Relaxed structures from a DFT study of interstitial H at the Lomer edge dislocation in Ge (Fd-3m)

They can include metastable forms and reference structures, such as a clean host or a free molecule. Learned potentials proposed many of the starting structures, and made any amorphous part.

The defect in the dipole's cell (Ge560H, net moment 1 μB), relaxed in r2SCAN:
561
Lattice="19.962 -20.1924 -2.0262 19.9653 20.1924 1.9898 0 0 16.0607" pbc="T T T"
Ge 30.526 -4.824 -0.051
Ge 20.062 -18.029 -0.019
Ge 22.163 -16.587 -0.022
Ge 18.192 -16.533 -0.018
Ge 20.489 -12.268 -0.019
Ge 24.496 -12.273 -0.025
Ge 16.584 -12.211 -0.015
Ge 12.656 -12.091 -0.012
Ge 26.561 -10.852 -0.028
Ge 10.642 -10.767 -0.01
Ge 14.658 -10.767 -0.014
Ge 18.556 -10.793 -0.016
Ge 22.495 -10.82 -0.023
Ge 8.646 -6.776 -0.009
Ge 12.637 -6.775 -0.013
Ge 16.509 -6.612 -0.015
Ge 20.377 -6.496 -0.022
Ge 24.4 -6.461 -0.029
Ge 28.506 -6.344 -0.048
Ge 32.641 -6.291 -0.015
Ge 10.641 -5.476 -0.01
Ge 6.784 -5.267 -0.009
Ge 14.499 -5.267 -0.013
Ge 18.341 -5.058 -0.018
Ge 22.312 -5.036 -0.022
Ge 26.361 -4.964 -0.029
Ge 34.825 -4.944 -0.031
Ge 9.4 -1.312 -0.01
Ge 11.89 -1.312 -0.011
Ge 5.648 -0.821 -0.006
Ge 15.644 -0.82 -0.017
Ge 1.628 -0.741 -0.005
Ge 19.671 -0.745 -0.019
Ge 23.704 -0.693 -0.023
Ge 37.532 -0.681 -0.043
Ge 27.8 -0.559 -0.03
Ge 19.711 -19.435 1.992
Ge 22.338 -15.155 1.987
Ge 18.365 -15.121 1.992
Ge 20.4 -13.692 1.988
Ge 24.425 -13.738 1.984
Ge 16.52 -13.58 1.994
Ge 10.642 -9.431 1.997
Ge 14.657 -9.427 1.994
Ge 18.552 -9.4 1.992
Ge 22.49 -9.37 1.985
Ge 26.555 -9.351 1.981
Ge 30.598 -9.333 1.979
Ge 8.63 -8.106 1.999
Ge 12.652 -8.105 1.995
Ge 16.58 -7.981 1.993
Ge 20.478 -7.92 1.988
Ge 24.487 -7.921 1.984
Ge 28.562 -7.835 1.98
Ge 10.645 -4.175 1.997
Ge 6.879 -3.907 1.999
Ge 14.412 -3.906 1.995
Ge 18.147 -3.642 1.989
Ge 22.1 -3.605 1.986
Ge 26.147 -3.514 1.983
Ge 35.097 -3.492 1.975
Ge 30.228 -3.399 1.979
Ge 8.876 -2.599 1.997
Ge 12.414 -2.601 1.997
H 31.746 -2.441 1.977
Ge 5.21 -2.218 2.002
Ge 16.082 -2.217 1.992
Ge 20.014 -2.154 1.989
Ge 23.997 -2.115 1.986
Ge 37.239 -2.099 1.971
Ge 28.07 -1.993 1.983
Ge 33.377 -1.768 1.975
Ge 8.28 1.973 2.001
Ge 13.013 1.973 1.994
Ge 4.116 2.116 2.005
Ge 17.18 2.115 1.99
Ge 21.2 2.158 1.987
Ge 25.152 2.218 1.985
Ge 36.092 2.247 1.974
Ge 28.848 2.587 1.98
Ge 32.392 2.609 1.979
Ge 10.645 3.243 1.997
Ge 6.31 3.499 2
Ge 14.982 3.499 1.994
Ge 19.095 3.604 1.99
Ge 23.079 3.641 1.987
Ge 26.841 3.892 1.981
Ge 34.394 3.912 1.977
Ge 30.611 4.173 1.979
Ge 8.617 7.829 1.998
Ge 12.669 7.832 1.996
Ge 16.751 7.924 1.993
Ge 20.765 7.921 1.988
Ge 24.669 7.976 1.983
Ge 28.596 8.1 1.981
Ge 10.641 9.338 1.997
Ge 14.681 9.349 1.995
Ge 18.754 9.371 1.991
Ge 22.696 9.396 1.985
Ge 26.592 9.423 1.983
Ge 24.739 13.581 1.982
Ge 16.831 13.742 1.993
Ge 20.866 13.699 1.988
Ge 22.905 15.134 1.986
Ge 18.929 15.162 1.991
Ge 20.061 -18.028 4
Ge 22.163 -16.587 3.995
Ge 18.198 -16.524 4.009
Ge 20.488 -12.267 3.998
Ge 24.496 -12.273 3.992
Ge 16.584 -12.211 4.002
Ge 12.655 -12.09 4.003
Ge 26.561 -10.851 3.991
Ge 10.642 -10.767 4.005
Ge 14.658 -10.767 4.002
Ge 18.556 -10.793 4
Ge 22.495 -10.819 3.994
Ge 8.646 -6.776 4.007
Ge 12.637 -6.775 4.003
Ge 16.509 -6.612 4.002
Ge 20.377 -6.495 3.997
Ge 24.4 -6.46 3.996
Ge 28.506 -6.344 4.008
Ge 32.642 -6.291 3.97
Ge 10.641 -5.476 4.005
Ge 6.784 -5.267 4.007
Ge 14.499 -5.267 4.003
Ge 18.341 -5.058 3.998
Ge 22.312 -5.035 3.995
Ge 26.362 -4.964 3.995
Ge 34.826 -4.944 3.981
Ge 30.526 -4.825 4.008
Ge 9.4 -1.312 4.005
Ge 11.89 -1.312 4.005
Ge 5.648 -0.821 4.011
Ge 15.644 -0.82 4
Ge 1.628 -0.741 4.015
Ge 19.671 -0.745 3.998
Ge 23.705 -0.693 3.996
Ge 37.532 -0.681 3.986
Ge 27.8 -0.559 3.997
Ge 33.513 -0.467 4.036
Ge 7.872 0.557 4.009
Ge 13.419 0.557 4.002
Ge 3.776 0.699 4.014
Ge 17.518 0.698 3.998
Ge 21.555 0.75 3.996
Ge 25.584 0.821 3.995
Ge 35.696 0.88 4.011
Ge 29.373 1.284 3.979
Ge 31.877 1.311 3.981
Ge 10.645 4.779 4.005
Ge 6.439 4.96 4.009
Ge 14.853 4.961 4.002
Ge 18.917 5.038 3.997
Ge 22.898 5.057 3.994
Ge 26.751 5.258 3.987
Ge 34.475 5.268 3.987
Ge 30.61 5.474 3.987
Ge 8.594 6.312 4.006
Ge 12.695 6.313 4.004
Ge 16.825 6.457 4
Ge 20.859 6.493 3.996
Ge 24.738 6.603 3.99
Ge 28.611 6.77 3.989
Ge 32.607 6.772 3.985
Ge 18.756 10.824 3.999
Ge 22.697 10.792 3.992
Ge 26.592 10.763 3.99
Ge 14.682 10.854 4.002
Ge 24.669 12.211 3.991
Ge 16.754 12.275 4
Ge 20.768 12.272 3.995
Ge 12.663 12.367 4.004
Ge 19.165 16.594 3.998
Ge 23.11 16.551 3.994
Ge 21.248 18.044 3.995
Ge 19.693 -19.44 6.005
Ge 22.337 -15.154 6.003
Ge 18.367 -15.116 6.014
Ge 20.402 -13.689 6.008
Ge 24.425 -13.737 6
Ge 16.517 -13.581 6.01
Ge 10.642 -9.431 6.013
Ge 14.656 -9.427 6.01
Ge 18.552 -9.4 6.008
Ge 22.49 -9.37 6.003
Ge 26.552 -9.358 6.007
Ge 30.603 -9.329 5.993
Ge 8.63 -8.107 6.014
Ge 12.652 -8.105 6.011
Ge 16.579 -7.982 6.009
Ge 20.478 -7.921 6.005
Ge 24.488 -7.924 6.003
Ge 28.556 -7.849 6.009
Ge 10.643 -4.175 6.012
Ge 6.872 -3.906 6.014
Ge 14.416 -3.906 6.011
Ge 18.162 -3.641 6.005
Ge 22.14 -3.601 6.002
Ge 26.248 -3.497 5.999
Ge 34.969 -3.487 5.991
Ge 30.595 -3.233 5.978
Ge 8.872 -2.599 6.013
Ge 12.415 -2.601 6.012
Ge 5.198 -2.219 6.018
Ge 16.09 -2.217 6.007
Ge 20.037 -2.153 6.005
Ge 24.053 -2.111 6.003
Ge 37.166 -2.104 5.987
Ge 28.22 -1.974 6
Ge 33.005 -1.958 5.979
Ge 8.28 1.973 6.017
Ge 13.013 1.973 6.01
Ge 4.116 2.116 6.022
Ge 17.179 2.115 6.006
Ge 21.199 2.158 6.003
Ge 25.15 2.219 6.001
Ge 36.103 2.256 6.015
Ge 28.843 2.584 5.986
Ge 32.385 2.602 5.992
Ge 10.645 3.243 6.013
Ge 6.309 3.499 6.017
Ge 14.982 3.499 6.01
Ge 19.095 3.604 6.006
Ge 23.078 3.641 6.003
Ge 26.839 3.893 5.992
Ge 34.39 3.906 5.995
Ge 30.608 4.17 5.992
Ge 8.618 7.829 6.015
Ge 12.669 7.832 6.011
Ge 16.751 7.924 6.008
Ge 20.765 7.921 6.003
Ge 24.669 7.975 5.998
Ge 28.596 8.1 5.997
Ge 10.641 9.339 6.014
Ge 14.681 9.349 6.01
Ge 18.755 9.372 6.006
Ge 22.697 9.396 6
Ge 26.592 9.423 5.998
Ge 24.739 13.581 5.999
Ge 16.831 13.742 6.008
Ge 20.866 13.698 6.005
Ge 22.905 15.134 6.001
Ge 18.929 15.162 6.004
Ge 20.053 -18.033 8.011
Ge 22.156 -16.59 8.008
Ge 18.177 -16.545 8.012
Ge 20.492 -12.262 8.013
Ge 24.495 -12.275 8.01
Ge 16.582 -12.21 8.016
Ge 12.653 -12.091 8.018
Ge 26.56 -10.855 8.011
Ge 10.64 -10.767 8.02
Ge 14.656 -10.767 8.017
Ge 18.555 -10.793 8.015
Ge 22.498 -10.817 8.01
Ge 8.646 -6.776 8.022
Ge 12.638 -6.774 8.018
Ge 16.513 -6.61 8.016
Ge 20.386 -6.493 8.011
Ge 24.418 -6.453 8.007
Ge 28.552 -6.305 8
Ge 32.659 -6.298 7.998
Ge 10.641 -5.476 8.02
Ge 6.783 -5.267 8.022
Ge 14.502 -5.267 8.018
Ge 18.347 -5.058 8.013
Ge 22.326 -5.035 8.01
Ge 26.39 -4.958 8.006
Ge 34.822 -4.952 7.997
Ge 30.606 -4.766 7.995
Ge 9.399 -1.312 8.02
Ge 11.89 -1.312 8.02
Ge 5.641 -0.822 8.026
Ge 15.647 -0.82 8.014
Ge 1.613 -0.744 8.028
Ge 19.678 -0.746 8.013
Ge 23.717 -0.693 8.01
Ge 37.503 -0.687 7.996
Ge 27.823 -0.555 8.006
Ge 33.398 -0.55 7.996
Ge 7.868 0.556 8.024
Ge 13.42 0.557 8.017
Ge 3.768 0.696 8.028
Ge 17.522 0.697 8.013
Ge 21.561 0.749 8.01
Ge 25.595 0.822 8.009
Ge 35.631 0.832 7.998
Ge 29.365 1.306 8.001
Ge 31.859 1.312 8
Ge 10.646 4.779 8.021
Ge 6.438 4.961 8.025
Ge 14.853 4.961 8.017
Ge 18.916 5.038 8.013
Ge 22.897 5.058 8.01
Ge 26.75 5.257 8.001
Ge 34.471 5.268 8
Ge 30.608 5.47 8.001
Ge 8.594 6.311 8.023
Ge 12.695 6.313 8.019
Ge 16.825 6.457 8.016
Ge 20.859 6.494 8.012
Ge 24.738 6.603 8.004
Ge 28.611 6.769 8.004
Ge 32.604 6.772 8
Ge 18.757 10.824 8.014
Ge 22.698 10.79 8.008
Ge 26.592 10.762 8.006
Ge 14.68 10.859 8.015
Ge 24.669 12.21 8.006
Ge 16.756 12.276 8.015
Ge 20.769 12.27 8.011
Ge 12.665 12.382 8.012
Ge 19.115 16.594 8.013
Ge 23.091 16.551 8.01
Ge 21.218 18.041 8.01
Ge 19.692 -19.44 10.019
Ge 22.335 -15.158 10.015
Ge 18.366 -15.118 10.011
Ge 20.4 -13.691 10.014
Ge 24.421 -13.744 10.013
Ge 16.516 -13.582 10.022
Ge 10.642 -9.431 10.027
Ge 14.657 -9.427 10.024
Ge 18.555 -9.399 10.022
Ge 22.496 -9.367 10.016
Ge 26.566 -9.342 10.012
Ge 30.607 -9.328 10.009
Ge 8.63 -8.106 10.029
Ge 12.653 -8.104 10.026
Ge 16.581 -7.981 10.023
Ge 20.482 -7.919 10.019
Ge 24.495 -7.919 10.014
Ge 28.579 -7.821 10.011
Ge 10.643 -4.175 10.028
Ge 6.871 -3.906 10.029
Ge 14.417 -3.905 10.026
Ge 18.165 -3.641 10.02
Ge 22.146 -3.6 10.017
Ge 26.261 -3.495 10.013
Ge 34.955 -3.49 10.006
Ge 30.606 -3.235 10.01
Ge 8.871 -2.599 10.028
Ge 12.415 -2.601 10.027
Ge 5.195 -2.219 10.033
Ge 16.092 -2.218 10.022
Ge 20.041 -2.154 10.02
Ge 24.061 -2.112 10.017
Ge 37.154 -2.108 10.002
Ge 28.231 -1.971 10.013
Ge 32.984 -1.965 10.006
Ge 8.278 1.972 10.031
Ge 13.013 1.973 10.024
Ge 4.111 2.114 10.035
Ge 17.18 2.115 10.02
Ge 21.201 2.158 10.017
Ge 25.152 2.219 10.015
Ge 36.068 2.228 10.004
Ge 28.838 2.594 10.01
Ge 32.384 2.598 10.009
Ge 10.645 3.242 10.028
Ge 6.307 3.497 10.031
Ge 14.983 3.498 10.024
Ge 19.095 3.604 10.021
Ge 23.079 3.641 10.017
Ge 26.835 3.899 10.011
Ge 34.384 3.907 10.008
Ge 30.608 4.17 10.01
Ge 8.62 7.831 10.03
Ge 12.67 7.833 10.027
Ge 16.751 7.926 10.023
Ge 20.765 7.921 10.018
Ge 24.67 7.973 10.014
Ge 28.595 8.099 10.012
Ge 10.645 9.341 10.028
Ge 14.681 9.353 10.023
Ge 18.755 9.372 10.021
Ge 22.698 9.395 10.015
Ge 26.592 9.422 10.013
Ge 24.738 13.581 10.014
Ge 16.833 13.743 10.023
Ge 20.865 13.699 10.019
Ge 22.903 15.134 10.017
Ge 18.925 15.16 10.02
Ge 20.06 -18.029 12.023
Ge 22.161 -16.589 12.023
Ge 18.197 -16.525 12.016
Ge 20.488 -12.269 12.024
Ge 24.494 -12.276 12.016
Ge 16.584 -12.211 12.029
Ge 12.655 -12.09 12.033
Ge 26.559 -10.856 12.013
Ge 10.642 -10.767 12.035
Ge 14.657 -10.767 12.031
Ge 18.555 -10.794 12.028
Ge 22.495 -10.822 12.021
Ge 8.646 -6.776 12.037
Ge 12.638 -6.774 12.033
Ge 16.513 -6.611 12.031
Ge 20.386 -6.493 12.025
Ge 24.418 -6.453 12.021
Ge 28.552 -6.305 12.021
Ge 32.659 -6.298 12.018
Ge 10.641 -5.476 12.035
Ge 6.783 -5.267 12.037
Ge 14.502 -5.267 12.033
Ge 18.347 -5.058 12.028
Ge 22.326 -5.035 12.025
Ge 26.39 -4.958 12.02
Ge 34.822 -4.952 12.014
Ge 30.606 -4.766 12.024
Ge 9.398 -1.312 12.035
Ge 11.889 -1.312 12.034
Ge 5.641 -0.822 12.04
Ge 15.647 -0.821 12.029
Ge 1.612 -0.744 12.042
Ge 19.678 -0.746 12.027
Ge 23.717 -0.693 12.023
Ge 37.503 -0.688 12.007
Ge 27.823 -0.555 12.021
Ge 33.398 -0.549 12.016
Ge 7.868 0.556 12.038
Ge 13.42 0.557 12.031
Ge 3.767 0.696 12.042
Ge 17.522 0.697 12.027
Ge 21.561 0.749 12.024
Ge 25.594 0.822 12.022
Ge 35.631 0.832 12.01
Ge 29.365 1.305 12.019
Ge 31.859 1.312 12.019
Ge 10.646 4.779 12.035
Ge 6.439 4.96 12.038
Ge 14.853 4.961 12.032
Ge 18.915 5.039 12.027
Ge 22.897 5.058 12.024
Ge 26.75 5.256 12.023
Ge 34.47 5.268 12.015
Ge 30.607 5.47 12.018
Ge 8.595 6.311 12.036
Ge 12.695 6.312 12.034
Ge 16.824 6.459 12.031
Ge 20.858 6.494 12.026
Ge 24.738 6.603 12.023
Ge 28.61 6.768 12.019
Ge 32.603 6.771 12.016
Ge 18.757 10.824 12.029
Ge 22.698 10.79 12.023
Ge 26.593 10.762 12.021
Ge 14.684 10.856 12.033
Ge 24.669 12.21 12.021
Ge 16.756 12.276 12.031
Ge 20.769 12.271 12.026
Ge 12.67 12.375 12.034
Ge 19.107 16.595 12.028
Ge 23.087 16.551 12.025
Ge 21.212 18.04 12.025
Ge 19.711 -19.436 14.032
Ge 22.338 -15.155 14.031
Ge 18.365 -15.121 14.033
Ge 20.4 -13.692 14.032
Ge 24.425 -13.738 14.027
Ge 16.519 -13.58 14.038
Ge 10.642 -9.431 14.042
Ge 14.656 -9.428 14.038
Ge 18.552 -9.401 14.036
Ge 22.489 -9.372 14.028
Ge 26.551 -9.359 14.017
Ge 30.603 -9.33 14.025
Ge 8.63 -8.107 14.044
Ge 12.652 -8.105 14.04
Ge 16.58 -7.982 14.038
Ge 20.478 -7.922 14.032
Ge 24.487 -7.926 14.025
Ge 28.555 -7.849 14.012
Ge 10.643 -4.175 14.043
Ge 6.872 -3.906 14.044
Ge 14.416 -3.906 14.04
Ge 18.162 -3.641 14.035
Ge 22.14 -3.601 14.031
Ge 26.248 -3.497 14.027
Ge 34.968 -3.487 14.021
Ge 30.595 -3.232 14.04
Ge 8.872 -2.599 14.043
Ge 12.415 -2.601 14.042
Ge 5.198 -2.219 14.048
Ge 16.09 -2.218 14.037
Ge 20.036 -2.153 14.035
Ge 24.053 -2.111 14.031
Ge 37.166 -2.104 14.016
Ge 28.219 -1.974 14.027
Ge 33.005 -1.958 14.033
Ge 8.28 1.973 14.045
Ge 13.013 1.973 14.039
Ge 4.115 2.115 14.048
Ge 17.179 2.115 14.035
Ge 21.198 2.158 14.031
Ge 25.15 2.219 14.029
Ge 36.102 2.256 13.994
Ge 28.843 2.584 14.035
Ge 32.385 2.601 14.027
Ge 10.645 3.242 14.042
Ge 6.309 3.498 14.045
Ge 14.982 3.499 14.039
Ge 19.094 3.604 14.035
Ge 23.078 3.641 14.032
Ge 26.839 3.893 14.031
Ge 34.39 3.906 14.021
Ge 30.608 4.169 14.027
Ge 8.62 7.83 14.043
Ge 12.67 7.832 14.041
Ge 16.751 7.926 14.039
Ge 20.765 7.92 14.033
Ge 24.669 7.975 14.029
Ge 28.596 8.099 14.026
Ge 10.644 9.341 14.043
Ge 14.681 9.353 14.042
Ge 18.755 9.372 14.037
Ge 22.697 9.396 14.03
Ge 26.592 9.422 14.028
Ge 24.738 13.581 14.028
Ge 16.833 13.743 14.039
Ge 20.864 13.699 14.034
Ge 22.903 15.134 14.032
Ge 18.925 15.16 14.035
Ge 33.513 -0.467 15.976
Ge 13.419 0.557 16.046
Ge 17.518 0.697 16.042
Ge 21.554 0.75 16.038
Ge 25.584 0.822 16.036
Ge 35.696 0.88 15.997
Ge 29.373 1.284 16.041
Ge 31.877 1.311 16.038
Ge 10.646 4.779 16.05
Ge 14.853 4.961 16.047
Ge 18.916 5.038 16.043
Ge 22.897 5.057 16.04
Ge 26.751 5.258 16.036
Ge 34.475 5.268 16.028
Ge 30.61 5.473 16.033
Ge 12.695 6.313 16.049
Ge 16.825 6.457 16.046
Ge 20.859 6.493 16.042
Ge 24.738 6.603 16.037
Ge 28.611 6.769 16.034
Ge 32.607 6.772 16.03
Ge 18.756 10.824 16.044
Ge 22.697 10.791 16.038
Ge 26.593 10.762 16.035
Ge 24.669 12.21 16.036
Ge 16.755 12.276 16.046
Ge 20.769 12.271 16.04
Ge 19.114 16.594 16.043
Ge 23.091 16.551 16.04
Ge 21.217 18.041 16.04
Ge 7.872 0.557 16.053
Ge 3.776 0.699 16.056
Ge 6.439 4.96 16.053
Ge 8.594 6.311 16.051
Ge 14.68 10.859 16.051
Ge 12.665 12.381 16.056
